Relaxed structures from a DFT study of these cases:
- HfCl4 adsorbed on Co(0001), with a full layer of H in fcc hollows
- the reaction HfCl4 → HfCl3* + Cl* on Co(0001), with a full layer of H in fcc hollows

They can include metastable forms and reference structures, such as a clean host or a free molecule. Learned potentials proposed many of the starting structures, and made any amorphous part.

A slab (Cl4Co64H16Hf, net moment 113.7 μB), relaxed in r2SCAN+rVV10 with the first 32 atoms held:
85
Lattice="9.8533 0 0 -4.9267 8.5332 0 0 0 25" pbc="T T F"
Co 0 1.422 6
Co 2.463 1.422 6
Co 4.927 1.422 6
Co 7.39 1.422 6
Co -1.232 3.556 6
Co 1.232 3.556 6
Co 3.695 3.556 6
Co 6.158 3.556 6
Co -2.463 5.689 6
Co 0 5.689 6
Co 2.463 5.689 6
Co 4.927 5.689 6
Co -3.695 7.822 6
Co -1.232 7.822 6
Co 1.232 7.822 6
Co 3.695 7.822 6
Co 1.232 0.711 8.001
Co 3.695 0.711 8.001
Co 6.158 0.711 8.001
Co 8.622 0.711 8.001
Co 0 2.844 8.001
Co 2.463 2.844 8.001
Co 4.927 2.844 8.001
Co 7.39 2.844 8.001
Co -1.232 4.978 8.001
Co 1.232 4.978 8.001
Co 3.695 4.978 8.001
Co 6.158 4.978 8.001
Co -2.463 7.111 8.001
Co 0 7.111 8.001
Co 2.463 7.111 8.001
Co 4.927 7.111 8.001
Co -0.004 1.426 10.055
Co 2.46 1.424 10.055
Co 4.922 1.425 10.054
Co 7.385 1.425 10.055
Co -1.235 3.557 10.055
Co 1.227 3.557 10.055
Co 3.69 3.558 10.054
Co 6.155 3.559 10.055
Co -2.468 5.691 10.055
Co -0.004 5.692 10.055
Co 2.459 5.691 10.055
Co 4.922 5.691 10.057
Co -3.7 7.824 10.055
Co -1.237 7.824 10.055
Co 1.228 7.824 10.055
Co 3.691 7.825 10.055
Co 1.229 0.715 12.032
Co 3.696 0.707 12.033
Co 6.152 0.71 12.036
Co 8.62 0.714 12.031
Co -0.001 2.846 12.042
Co 2.456 2.847 12.03
Co 7.389 2.845 12.031
Co 4.927 2.851 12.031
Co -1.232 4.976 12.031
Co 1.229 4.976 12.032
Co 3.695 4.979 12.039
Co 6.154 4.979 12.039
Co -2.469 7.111 12.033
Co -0.002 7.117 12.032
Co 2.465 7.111 12.031
Co 4.924 7.111 12.037
H 3.696 2.139 12.94
H -1.238 6.398 12.947
H 1.238 6.398 12.946
H 0.001 0.001 12.959
H 4.929 0.001 12.978
H -1.232 2.133 12.963
H 1.233 2.132 12.967
H 6.156 2.136 12.951
H -2.462 4.267 12.96
H 0 4.268 12.967
H 2.465 4.267 12.962
H 4.926 4.264 12.97
H -3.692 6.401 12.967
H 3.693 6.4 12.967
H -2.467 8.529 12.952
H 2.466 8.529 12.95
Cl 6.875 1.115 15.831
Cl 3.084 1.155 15.82
Cl 0.017 6.386 15.819
Hf 4.966 0.039 16.543
Cl 4.959 0.035 18.841

A slab (Cl4Co64H16Hf, net moment 113.7 μB), relaxed in r2SCAN+rVV10 with the first 32 atoms held:
85
Lattice="9.8533 0 0 -4.9267 8.5332 0 0 0 25" pbc="T T F"
Co 0 1.422 6
Co 2.463 1.422 6
Co 4.927 1.422 6
Co 7.39 1.422 6
Co -1.232 3.556 6
Co 1.232 3.556 6
Co 3.695 3.556 6
Co 6.158 3.556 6
Co -2.463 5.689 6
Co 0 5.689 6
Co 2.463 5.689 6
Co 4.927 5.689 6
Co -3.695 7.822 6
Co -1.232 7.822 6
Co 1.232 7.822 6
Co 3.695 7.822 6
Co 1.232 0.711 8.001
Co 3.695 0.711 8.001
Co 6.158 0.711 8.001
Co 8.622 0.711 8.001
Co 0 2.844 8.001
Co 2.463 2.844 8.001
Co 4.927 2.844 8.001
Co 7.39 2.844 8.001
Co -1.232 4.978 8.001
Co 1.232 4.978 8.001
Co 3.695 4.978 8.001
Co 6.158 4.978 8.001
Co -2.463 7.111 8.001
Co 0 7.111 8.001
Co 2.463 7.111 8.001
Co 4.927 7.111 8.001
Co -0.005 1.427 10.054
Co 2.458 1.426 10.055
Co 4.919 1.427 10.056
Co 7.384 1.426 10.056
Co -1.239 3.56 10.055
Co 1.226 3.56 10.055
Co 3.691 3.56 10.055
Co 6.152 3.558 10.056
Co -2.469 5.693 10.055
Co -0.006 5.693 10.057
Co 2.457 5.691 10.055
Co 4.921 5.693 10.055
Co -3.701 7.825 10.054
Co -1.236 7.826 10.056
Co 1.226 7.826 10.055
Co 3.688 7.826 10.054
Co 1.228 0.706 12.033
Co 3.69 0.712 12.039
Co 6.149 0.717 12.03
Co 8.626 0.716 12.032
Co 4.925 2.848 12.039
Co 7.387 2.844 12.039
Co -0.009 2.851 12.029
Co 2.465 2.85 12.027
Co -1.234 4.98 12.038
Co 1.227 4.979 12.039
Co 3.694 4.981 12.039
Co 6.154 4.974 12.028
Co -2.461 7.117 12.029
Co -0.002 7.114 12.038
Co 2.461 7.106 12.028
Co 4.917 7.118 12.032
H 7.385 0 12.927
H 1.231 2.138 12.928
H -3.693 6.399 12.928
H 2.461 0.001 12.969
H 4.928 0.001 12.966
H 9.852 0 12.976
H -1.231 2.133 12.966
H 3.692 2.133 12.962
H 6.159 2.132 12.968
H -2.465 4.27 12.961
H 0 4.265 12.968
H 2.463 4.267 12.963
H 4.925 4.27 12.968
H -1.235 6.4 12.965
H 1.232 6.403 12.964
H 3.696 6.401 12.967
Cl 7.634 0.178 15.841
Cl 1.221 1.772 15.838
Cl 5.808 6.53 15.837
Hf 4.888 8.515 16.559
Cl 4.889 8.515 18.857

A slab (Cl4Co64H16Hf, net moment 113.7 μB), relaxed in r2SCAN+rVV10 with the first 32 atoms held:
85
Lattice="9.8533 0 0 -4.9267 8.5332 0 0 0 25" pbc="T T F"
Co 0 1.422 6
Co 2.463 1.422 6
Co 4.927 1.422 6
Co 7.39 1.422 6
Co -1.232 3.556 6
Co 1.232 3.556 6
Co 3.695 3.556 6
Co 6.158 3.556 6
Co -2.463 5.689 6
Co 0 5.689 6
Co 2.463 5.689 6
Co 4.927 5.689 6
Co -3.695 7.822 6
Co -1.232 7.822 6
Co 1.232 7.822 6
Co 3.695 7.822 6
Co 1.232 0.711 8.001
Co 3.695 0.711 8.001
Co 6.158 0.711 8.001
Co 8.622 0.711 8.001
Co 0 2.844 8.001
Co 2.463 2.844 8.001
Co 4.927 2.844 8.001
Co 7.39 2.844 8.001
Co -1.232 4.978 8.001
Co 1.232 4.978 8.001
Co 3.695 4.978 8.001
Co 6.158 4.978 8.001
Co -2.463 7.111 8.001
Co 0 7.111 8.001
Co 2.463 7.111 8.001
Co 4.927 7.111 8.001
Co -0.006 1.426 10.055
Co 2.456 1.427 10.057
Co 4.92 1.425 10.053
Co 7.385 1.427 10.055
Co -1.238 3.559 10.054
Co 1.227 3.56 10.056
Co 3.689 3.559 10.053
Co 6.152 3.561 10.054
Co -2.468 5.694 10.055
Co -0.006 5.691 10.056
Co 2.456 5.694 10.055
Co 4.921 5.693 10.056
Co -3.701 7.826 10.056
Co -1.238 7.825 10.056
Co 1.226 7.826 10.054
Co 3.689 7.825 10.056
Co 1.229 0.715 12.039
Co 3.684 0.715 12.026
Co 6.163 0.72 12.034
Co 8.617 0.706 12.026
Co 2.46 2.846 12.039
Co 4.928 2.838 12.033
Co 7.377 2.848 12.033
Co 0.005 2.85 12.03
Co -1.234 4.979 12.038
Co 1.227 4.98 12.038
Co 3.686 4.984 12.028
Co 6.16 4.985 12.027
Co -2.467 7.114 12.042
Co -0.003 7.106 12.027
Co 2.46 7.115 12.042
Co 4.924 7.111 12.038
H -1.228 2.135 12.924
H 4.922 4.268 12.925
H 0 8.53 12.924
H 0 0.002 12.96
H 7.386 0.001 12.97
H 1.228 2.133 12.971
H 3.697 2.139 12.962
H 6.155 2.134 12.985
H -2.462 4.266 12.962
H -0.004 4.266 12.967
H 2.465 4.267 12.963
H -3.696 6.401 12.968
H -1.233 6.403 12.966
H 1.232 6.403 12.966
H 3.695 6.4 12.968
H -2.465 8.532 12.968
Cl 4.964 0.403 15.841
Cl 8.257 2.283 15.834
Cl 4.986 4.196 15.854
Hf 6.072 2.291 16.562
Cl 6.081 2.284 18.86

A slab (Cl4Co64H16Hf, net moment 113.7 μB), relaxed in r2SCAN+rVV10 with the first 32 atoms held:
85
Lattice="9.8533 0 0 -4.9267 8.5332 0 0 0 25" pbc="T T F"
Co 0 1.422 6
Co 2.463 1.422 6
Co 4.927 1.422 6
Co 7.39 1.422 6
Co -1.232 3.556 6
Co 1.232 3.556 6
Co 3.695 3.556 6
Co 6.158 3.556 6
Co -2.463 5.689 6
Co 0 5.689 6
Co 2.463 5.689 6
Co 4.927 5.689 6
Co -3.695 7.822 6
Co -1.232 7.822 6
Co 1.232 7.822 6
Co 3.695 7.822 6
Co 1.232 0.711 8.001
Co 3.695 0.711 8.001
Co 6.158 0.711 8.001
Co 8.622 0.711 8.001
Co 0 2.844 8.001
Co 2.463 2.844 8.001
Co 4.927 2.844 8.001
Co 7.39 2.844 8.001
Co -1.232 4.978 8.001
Co 1.232 4.978 8.001
Co 3.695 4.978 8.001
Co 6.158 4.978 8.001
Co -2.463 7.111 8.001
Co 0 7.111 8.001
Co 2.463 7.111 8.001
Co 4.927 7.111 8.001
Co -0.005 1.424 10.052
Co 2.459 1.425 10.053
Co 4.923 1.425 10.056
Co 7.385 1.425 10.056
Co -1.237 3.558 10.055
Co 1.228 3.559 10.055
Co 3.691 3.559 10.054
Co 6.154 3.558 10.056
Co -2.468 5.69 10.054
Co -0.004 5.691 10.057
Co 2.459 5.691 10.056
Co 4.922 5.691 10.056
Co -3.699 7.824 10.052
Co -1.235 7.824 10.055
Co 1.228 7.825 10.057
Co 3.69 7.825 10.055
Co 1.232 0.713 12.033
Co 3.691 0.709 12.027
Co 6.159 0.713 12.042
Co 8.615 0.71 12.031
Co 0 2.847 12.03
Co 2.458 2.848 12.029
Co 4.929 2.849 12.036
Co 7.384 2.845 12.034
Co -1.233 4.98 12.038
Co 1.229 4.979 12.037
Co 3.695 4.977 12.04
Co 6.154 4.975 12.034
Co -2.463 7.112 12.031
Co -0.003 7.111 12.035
Co 2.461 7.114 12.039
Co 4.923 7.113 12.026
H 3.696 2.141 12.942
H 8.618 2.132 12.946
H -3.687 6.395 12.943
H 0.005 0.014 12.951
H 1.241 2.122 12.956
H 6.156 2.131 12.971
H -2.463 4.267 12.961
H 0 4.268 12.963
H 2.463 4.265 12.965
H 4.926 4.269 12.972
H -1.234 6.403 12.967
H 1.233 6.4 12.963
H 3.692 6.397 12.96
H -2.48 8.529 12.958
H 0.005 8.532 12.957
H 2.465 8.532 12.972
Cl 3.485 0.845 15.825
Cl 0.027 2.397 15.837
Cl 5.337 7.162 15.822
Hf 1.309 0.621 16.551
Cl 1.314 0.612 18.849

A slab (Cl4Co64H16Hf, net moment 112.9 μB), relaxed in r2SCAN+rVV10 with the first 32 atoms held:
85
Lattice="9.8533 0 0 -4.9267 8.5332 0 0 0 25" pbc="T T F"
Co 0 1.422 6
Co 2.463 1.422 6
Co 4.927 1.422 6
Co 7.39 1.422 6
Co -1.232 3.556 6
Co 1.232 3.556 6
Co 3.695 3.556 6
Co 6.158 3.556 6
Co -2.463 5.689 6
Co 0 5.689 6
Co 2.463 5.689 6
Co 4.927 5.689 6
Co -3.695 7.822 6
Co -1.232 7.822 6
Co 1.232 7.822 6
Co 3.695 7.822 6
Co 1.232 0.711 8.001
Co 3.695 0.711 8.001
Co 6.158 0.711 8.001
Co 8.622 0.711 8.001
Co 0 2.844 8.001
Co 2.463 2.844 8.001
Co 4.927 2.844 8.001
Co 7.39 2.844 8.001
Co -1.232 4.978 8.001
Co 1.232 4.978 8.001
Co 3.695 4.978 8.001
Co 6.158 4.978 8.001
Co -2.463 7.111 8.001
Co 0 7.111 8.001
Co 2.463 7.111 8.001
Co 4.927 7.111 8.001
Co -0.029 1.414 10.04
Co 2.483 1.411 10.044
Co 4.931 1.427 10.04
Co 7.377 1.43 10.033
Co -1.238 3.559 10.04
Co 1.224 3.585 10.04
Co 3.691 3.559 10.037
Co 6.161 3.562 10.036
Co -2.467 5.683 10.036
Co -0.013 5.696 10.033
Co 2.466 5.7 10.038
Co 4.922 5.691 10.04
Co -3.7 7.825 10.037
Co -1.233 7.816 10.04
Co 3.687 7.814 10.038
Co 1.228 7.825 10.058
H 1.22 2.139 11.109
Co 3.733 0.689 11.992
Co 8.578 0.675 11.967
Co 4.942 2.841 12.001
Co 7.361 2.839 12.037
Co -1.241 5.006 12.037
Co 1.241 5.034 11.967
Co 3.7 5 12.017
Co 6.135 4.992 11.974
Co -2.453 7.1 12.001
Co 4.911 7.096 12.017
Co 1.229 0.703 12.139
Co 6.147 0.708 12.054
Co 2.469 2.852 12.138
Co -0.003 7.122 12.053
Co 2.461 7.113 12.061
Co -0.003 2.846 12.178
H 3.754 2.115 12.923
H -2.447 4.258 12.938
H 2.493 4.326 12.928
H 4.894 4.26 12.91
H -3.706 6.431 12.911
H -2.417 8.492 12.924
H 4.891 8.478 12.928
H 8.54 2.135 12.979
H 6.184 2.15 12.991
H -0.043 4.337 12.979
H -1.235 6.37 12.989
H 1.24 6.441 12.974
H 3.693 6.401 12.976
H 0.005 8.53 12.993
H 2.432 8.505 12.975
Cl 1.234 2.133 14.121
Hf -1.318 3.605 14.688
Cl 6.635 4.697 15.486
Cl 8.202 1.583 15.783
Cl 0.267 4.907 15.779

A slab (Cl4Co64H16Hf, net moment 113.7 μB), relaxed in r2SCAN+rVV10 with the first 32 atoms held:
85
Lattice="9.8533 0 0 -4.9267 8.5332 0 0 0 25" pbc="T T F"
Co 0 1.422 6
Co 2.463 1.422 6
Co 4.927 1.422 6
Co 7.39 1.422 6
Co -1.232 3.556 6
Co 1.232 3.556 6
Co 3.695 3.556 6
Co 6.158 3.556 6
Co -2.463 5.689 6
Co 0 5.689 6
Co 2.463 5.689 6
Co 4.927 5.689 6
Co -3.695 7.822 6
Co -1.232 7.822 6
Co 1.232 7.822 6
Co 3.695 7.822 6
Co 1.232 0.711 8.001
Co 3.695 0.711 8.001
Co 6.158 0.711 8.001
Co 8.622 0.711 8.001
Co 0 2.844 8.001
Co 2.463 2.844 8.001
Co 4.927 2.844 8.001
Co 7.39 2.844 8.001
Co -1.232 4.978 8.001
Co 1.232 4.978 8.001
Co 3.695 4.978 8.001
Co 6.158 4.978 8.001
Co -2.463 7.111 8.001
Co 0 7.111 8.001
Co 2.463 7.111 8.001
Co 4.927 7.111 8.001
Co -0.005 1.425 10.055
Co 2.459 1.425 10.054
Co 4.922 1.424 10.053
Co 7.387 1.426 10.056
Co -1.237 3.558 10.056
Co 1.227 3.558 10.053
Co 3.691 3.559 10.054
Co 6.155 3.558 10.055
Co -2.468 5.691 10.056
Co -0.005 5.69 10.056
Co 2.458 5.692 10.055
Co 4.923 5.691 10.056
Co -3.7 7.824 10.055
Co -1.236 7.825 10.053
Co 1.228 7.824 10.054
Co 3.69 7.824 10.055
Co 1.232 0.712 12.025
Co 3.687 0.72 12.032
Co 6.164 0.715 12.025
Co 8.615 0.715 12.035
Co -0.006 2.848 12.037
Co 2.466 2.841 12.032
Co 4.923 2.842 12.035
Co 7.39 2.843 12.038
Co -1.232 4.98 12.037
Co 1.226 4.98 12.034
Co 3.694 4.983 12.027
Co 6.156 4.982 12.036
Co -2.466 7.109 12.039
Co -0.002 7.105 12.027
Co 2.461 7.113 12.043
Co 4.925 7.106 12.036
H 1.229 2.145 12.948
H 2.461 4.267 12.941
H 0.001 8.532 12.923
H 4.919 8.529 12.943
H -1.226 2.13 12.971
H 3.697 2.131 12.975
H 6.156 2.135 12.963
H -2.464 4.266 12.96
H 0.002 4.265 12.968
H 4.927 4.263 12.954
H -3.694 6.404 12.972
H -1.233 6.403 12.966
H 1.233 6.401 12.967
H 3.695 6.401 12.968
H -2.453 8.525 12.958
H 2.463 8.531 12.968
Cl 4.643 0.211 15.823
Cl 0.9 0.779 15.819
Cl 3.264 3.74 15.845
Hf 2.935 1.573 16.553
Cl 2.931 1.555 18.851

A slab (Co64H16, net moment 113.7 μB), relaxed in r2SCAN+rVV10 with the first 32 atoms held:
80
Lattice="9.8533 0 0 -4.9267 8.5332 0 0 0 25" pbc="T T F"
Co 0 1.422 6
Co 2.463 1.422 6
Co 4.927 1.422 6
Co 7.39 1.422 6
Co -1.232 3.556 6
Co 1.232 3.556 6
Co 3.695 3.556 6
Co 6.158 3.556 6
Co -2.463 5.689 6
Co 0 5.689 6
Co 2.463 5.689 6
Co 4.927 5.689 6
Co -3.695 7.822 6
Co -1.232 7.822 6
Co 1.232 7.822 6
Co 3.695 7.822 6
Co 1.232 0.711 8.001
Co 3.695 0.711 8.001
Co 6.158 0.711 8.001
Co 8.622 0.711 8.001
Co 0 2.844 8.001
Co 2.463 2.844 8.001
Co 4.927 2.844 8.001
Co 7.39 2.844 8.001
Co -1.232 4.978 8.001
Co 1.232 4.978 8.001
Co 3.695 4.978 8.001
Co 6.158 4.978 8.001
Co -2.463 7.111 8.001
Co 0 7.111 8.001
Co 2.463 7.111 8.001
Co 4.927 7.111 8.001
Co -0.006 1.425 10.055
Co 2.458 1.425 10.056
Co 4.921 1.426 10.055
Co 7.384 1.425 10.056
Co -1.237 3.559 10.055
Co 1.226 3.559 10.056
Co 3.689 3.559 10.054
Co 6.153 3.559 10.056
Co -2.469 5.692 10.055
Co -0.006 5.692 10.056
Co 2.458 5.692 10.055
Co 4.921 5.692 10.056
Co -3.701 7.825 10.055
Co -1.238 7.825 10.056
Co 1.226 7.826 10.055
Co 3.689 7.826 10.055
Co 1.231 0.715 12.033
Co 3.692 0.71 12.033
Co 6.154 0.713 12.037
Co 8.616 0.713 12.032
Co -0.002 2.847 12.037
Co 2.457 2.846 12.032
Co 4.926 2.848 12.034
Co 7.386 2.844 12.033
Co -1.232 4.979 12.032
Co 1.227 4.979 12.033
Co 3.694 4.98 12.036
Co 6.153 4.98 12.034
Co -2.468 7.113 12.035
Co -0.003 7.115 12.032
Co 2.462 7.113 12.034
Co 4.923 7.111 12.032
H 0 0 12.954
H 2.462 0 12.962
H 4.927 0.001 12.964
H 7.388 0 12.962
H -1.23 2.135 12.96
H 1.229 2.133 12.965
H 3.694 2.134 12.953
H 6.157 2.133 12.963
H -2.464 4.268 12.955
H -0.001 4.266 12.964
H 2.465 4.268 12.958
H 4.925 4.267 12.965
H -3.694 6.401 12.963
H -1.234 6.4 12.958
H 1.232 6.4 12.957
H 3.694 6.4 12.963

A slab (Co64H16, net moment 113.6 μB), relaxed in r2SCAN+rVV10 with the first 32 atoms held:
80
Lattice="9.8533 0 0 -4.9267 8.5332 0 0 0 25" pbc="T T F"
Co 0 1.422 6
Co 2.463 1.422 6
Co 4.927 1.422 6
Co 7.39 1.422 6
Co -1.232 3.556 6
Co 1.232 3.556 6
Co 3.695 3.556 6
Co 6.158 3.556 6
Co -2.463 5.689 6
Co 0 5.689 6
Co 2.463 5.689 6
Co 4.927 5.689 6
Co -3.695 7.822 6
Co -1.232 7.822 6
Co 1.232 7.822 6
Co 3.695 7.822 6
Co 1.232 0.711 8.001
Co 3.695 0.711 8.001
Co 6.158 0.711 8.001
Co 8.622 0.711 8.001
Co 0 2.844 8.001
Co 2.463 2.844 8.001
Co 4.927 2.844 8.001
Co 7.39 2.844 8.001
Co -1.232 4.978 8.001
Co 1.232 4.978 8.001
Co 3.695 4.978 8.001
Co 6.158 4.978 8.001
Co -2.463 7.111 8.001
Co 0 7.111 8.001
Co 2.463 7.111 8.001
Co 4.927 7.111 8.001
Co -0.039 1.405 10.016
Co 2.496 1.404 10.016
Co 1.228 3.599 10.017
Co 4.93 1.424 10.06
Co 7.381 1.424 10.059
Co -1.249 3.566 10.054
Co 3.706 3.566 10.054
Co 6.155 3.558 10.062
Co -2.467 5.691 10.062
Co -0.006 5.697 10.06
Co 2.462 5.697 10.061
Co 4.924 5.691 10.062
Co -3.698 7.808 10.055
Co -1.231 7.819 10.06
Co 1.228 7.825 10.06
Co 3.688 7.82 10.061
H 1.233 2.132 11.094
Co 1.23 0.673 12.004
Co 6.157 0.71 12.04
Co 4.928 2.838 12.046
Co 7.385 2.838 12.047
Co -0.036 2.866 12.001
Co 2.495 2.866 12.003
Co -1.228 4.985 12.048
Co 3.688 4.985 12.048
Co 6.156 4.979 12.035
Co -2.457 7.114 12.046
Co 0.001 7.114 12.039
Co 2.459 7.114 12.039
Co 4.917 7.113 12.048
Co 3.682 0.718 12.058
Co 8.631 0.718 12.058
Co 1.23 4.966 12.058
H 0.007 0.023 12.989
H 2.459 0.022 12.989
H 4.928 0 12.967
H -1.207 2.126 12.986
H 3.675 2.126 12.986
H 6.159 2.123 12.977
H 0.019 4.249 12.989
H 2.447 4.25 12.989
H 4.934 4.271 12.957
H 7.383 4.271 12.959
H -1.222 6.404 12.976
H 1.234 6.402 12.967
H 3.684 6.406 12.976
H 6.159 6.391 12.957
H 2.462 8.531 12.968
